Relaxed structures: F-43m GaP(110) on F-43m AlSb(110)

4 cells of GaP(110) on 3 of AlSb(110), with [1-10] along [1-1-2]; the film is strained by −1.8% and −1.8% in the plane and +1.1% along its normal. The learned potential PET-MAD placed the film on the substrate, for up to three pairs of terminations. DFT then relaxed up to 6 Å on each side of the interface, with the rest of the substrate held and the rest of the film rigid, and the same atoms of each slab alone.

The strained slab of F-43m GaP(110) alone (40 Ga and 40 P atoms), relaxed in r2SCAN+rVV10:
80
Lattice="4.3594 6.1652 0 -8.7189 6.1652 0 0 0 32" pbc="T T F"
P 0.621 1.93 7.041
P -3.738 5.013 7.041
P 2.802 5.013 7.041
P -1.558 8.095 7.041
Ga -3.891 2.809 7.658
Ga -8.251 5.891 7.658
Ga -1.711 5.891 7.658
Ga -6.071 8.974 7.658
Ga -0.304 2.587 9.127
Ga -4.664 5.67 9.127
Ga 1.876 5.67 9.127
Ga -2.484 8.753 9.127
P -2.506 1.832 9.228
P -6.865 4.914 9.228
P -0.325 4.914 9.228
P -4.686 7.996 9.228
P 0.747 1.842 11.126
P -3.612 4.925 11.127
P 2.926 4.926 11.126
P -1.434 8.008 11.126
Ga -3.589 2.597 11.171
Ga -7.948 5.679 11.171
Ga -1.408 5.68 11.171
Ga -5.769 8.763 11.171
P -2.503 1.827 13.085
Ga -0.306 2.586 13.085
P -6.863 4.91 13.085
P -0.323 4.91 13.085
Ga -4.666 5.668 13.085
Ga 1.874 5.668 13.085
P -4.683 7.992 13.085
Ga -2.486 8.751 13.085
P 0.767 1.827 15.028
Ga -3.576 2.586 15.028
P -3.593 4.91 15.028
P 2.946 4.91 15.028
Ga -7.935 5.668 15.028
Ga -1.396 5.668 15.028
P -1.413 7.993 15.028
Ga -5.755 8.751 15.028
P -2.503 1.827 16.97
Ga -0.306 2.586 16.97
P -6.863 4.91 16.97
P -0.323 4.91 16.97
Ga -4.666 5.668 16.97
Ga 1.874 5.668 16.97
P -4.683 7.992 16.97
Ga -2.486 8.751 16.97
P 0.767 1.827 18.913
Ga -3.576 2.586 18.913
P -3.593 4.91 18.913
P 2.946 4.91 18.913
Ga -7.935 5.668 18.913
Ga -1.396 5.668 18.913
P -1.413 7.993 18.913
Ga -5.755 8.751 18.913
Ga -0.32 2.598 20.826
Ga -4.68 5.68 20.826
Ga 1.859 5.68 20.826
Ga -2.5 8.763 20.826
P -2.523 1.842 20.87
P -6.883 4.925 20.87
P -0.344 4.925 20.87
P -4.703 8.008 20.87
P 0.766 1.831 22.766
P -3.593 4.913 22.766
P 2.946 4.913 22.766
P -1.414 7.996 22.766
Ga -3.571 2.587 22.871
Ga -7.931 5.669 22.871
Ga -1.391 5.669 22.871
Ga -5.751 8.752 22.871
Ga -0.619 2.808 24.34
Ga -4.978 5.89 24.34
Ga 1.561 5.89 24.34
Ga -2.798 8.973 24.34
P -2.645 1.929 24.959
P -7.005 5.012 24.959
P -0.465 5.012 24.959
P -4.825 8.094 24.959
